Relaxed structures: Ba0.5Ca0.5TiO3/CaHf0.5Ti0.5O3 on LaGaO3(001)

Each layer is strained to the substrate's lattice, and an alloy is one ordered cell. In a superlattice, the layers' middles were held while the interfaces relaxed.

Bulk Ba0.5Ca0.5TiO3, strained in its (001) plane, started from a⁻a⁻c⁺ tilts (Ba0.5Ca0.5TiO3), relaxed in r2SCAN:
{"group": "Cmcm", "cell": {"a": 7.791, "b": 7.791, "c": 7.865}, "sites": [["Ba", "4c", 0, 0.0027, 0.75], ["Ca", "4c", 0, 0.4917, 0.25], ["O", "8e", 0.2474, 0, 0], ["O", "8f", 0, 0.2653, 0.5205], ["O", "8g", 0.228, 0.2573, 0.25], ["Ti", "8d", 0.25, 0.25, 0]]}

Bulk Ba0.5Ca0.5TiO3, strained in its (001) plane, started from a⁻a⁻c⁻ tilts (Ba0.5Ca0.5TiO3), relaxed in r2SCAN:
{"group": "Pmma", "cell": {"a": 7.867, "b": 5.509, "c": 5.509}, "sites": [["Ba", "2f", 0.25, 0.5, 0.4986], ["Ca", "2e", 0.25, 0, 0.9934], ["O", "2e", 0.25, 0, 0.5307], ["O", "2f", 0.25, 0.5, 0.9843], ["O", "8l", 0.011, 0.2436, 0.2438], ["Ti", "2b", 0, 0.5, 0], ["Ti", "2c", 0, 0, 0.5]]}

A superlattice of the two layers (5 Ba, 19 Ca, 6 Hf, 72 O and 18 Ti atoms), relaxed in r2SCAN:
120
Lattice="5.509 0 0 0 5.509 0 -0.1158 0 47.0313" pbc="T T T"
O 4.026 1.186 0.059
O 4.401 3.858 0.284
O 2.488 2.695 1.939
Ba 2.763 5.483 1.947
O 0.134 0.128 1.963
Ca 0.038 2.689 2.106
O 4.179 4.064 3.759
O 4.114 1.386 3.87
Ti 2.747 2.736 3.924
Ti 0.007 5.484 3.901
O 1.356 4.127 3.961
O 1.287 1.455 4.101
Ba 2.739 0.011 5.89
O 2.923 2.825 5.893
Ca 5.467 2.794 5.936
O 5.413 5.363 5.901
O 1.293 1.462 7.704
Ti 0 0 7.865
O 4.117 1.363 7.866
Ti 2.755 2.755 7.865
O 1.392 4.146 7.865
O 4.216 4.047 8.027
O 0.081 0.162 9.832
Ca 0.046 2.709 9.832
O 2.592 2.674 9.832
Ba 2.769 5.494 9.832
O 4.216 4.047 11.636
Ti 0 0 11.798
O 4.117 1.363 11.798
Ti 2.755 2.755 11.798
O 1.392 4.146 11.798
O 1.293 1.462 11.959
Ba 2.74 0.015 13.764
O 2.917 2.835 13.764
Ca 5.463 2.8 13.764
O 5.428 5.347 13.764
O 1.285 1.467 15.559
O 1.368 4.142 15.71
Ti 0.007 5.476 15.743
O 4.12 1.388 15.784
Ti 2.743 2.731 15.756
O 4.194 4.067 15.901
Ca 0.042 2.688 17.558
O 0.137 0.136 17.706
O 2.497 2.696 17.716
Ba 2.773 5.484 17.72
O 4.41 3.851 19.371
O 4.037 1.198 19.617
Ti 0.002 0.089 19.702
Ti 2.855 2.848 19.73
O 1.273 1.468 19.955
O 1.621 4.254 19.957
Ca 0.073 2.939 21.464
Ca 2.756 0.257 21.585
O 3.2 2.693 21.617
O 5.104 5.296 21.562
O 1.168 1.685 23.162
O 1.732 4.397 23.229
Ti 2.745 2.767 23.559
Hf 0.029 5.493 23.571
O 3.849 1.171 23.872
O 4.349 3.857 23.95
Ca 5.444 2.517 25.524
O 2.252 2.891 25.458
Ca 2.814 5.275 25.479
O 0.494 0.16 25.576
O 3.909 1.097 27.095
O 4.407 3.918 27.102
Ti -0.019 0.003 27.482
Hf 2.736 2.756 27.477
O 1.064 1.593 27.857
O 1.56 4.412 27.852
Ca 2.668 0.237 29.449
Ca 0.021 2.992 29.425
O 4.98 5.363 29.383
O 3.218 2.606 29.49
O 1.126 1.661 31.026
O 1.629 4.35 31.027
Hf -0.045 0 31.399
Ti 2.71 2.755 31.399
O 3.791 1.159 31.771
O 4.294 3.848 31.772
O 2.203 2.903 33.299
Ca 2.752 5.271 33.342
O 0.444 0.149 33.408
Ca 5.404 2.516 33.365
O 3.862 1.093 34.934
O 4.366 3.914 34.935
Ti -0.062 0 35.307
Hf 2.692 2.755 35.307
O 1.018 1.595 35.679
O 1.522 4.416 35.68
Ca -0.02 2.993 37.25
O 4.94 5.36 37.207
Ca 2.632 0.238 37.273
O 3.181 2.606 37.316
O 1.095 1.658 38.839
O 1.592 4.348 38.845
Hf -0.079 0.003 39.221
Ti 2.674 2.757 39.218
O 3.758 1.162 39.598
O 4.259 3.85 39.597
O 2.164 2.899 41.117
O 0.408 0.161 41.237
Ca 5.361 2.518 41.206
Ca 2.727 5.274 41.186
O 3.825 1.095 42.803
O 4.327 3.934 42.763
Hf 2.646 2.751 43.122
Ti -0.068 5.495 43.136
O 0.962 1.623 43.524
O 1.521 4.455 43.47
Ca 2.632 0.219 45.128
O 3.095 2.678 45.124
O 4.998 5.323 45.084
Ca -0.053 2.958 45.212
O 1.144 1.464 46.739
O 1.494 4.248 46.735
Ti 5.384 0.09 46.952
Ti 2.728 2.843 47.009
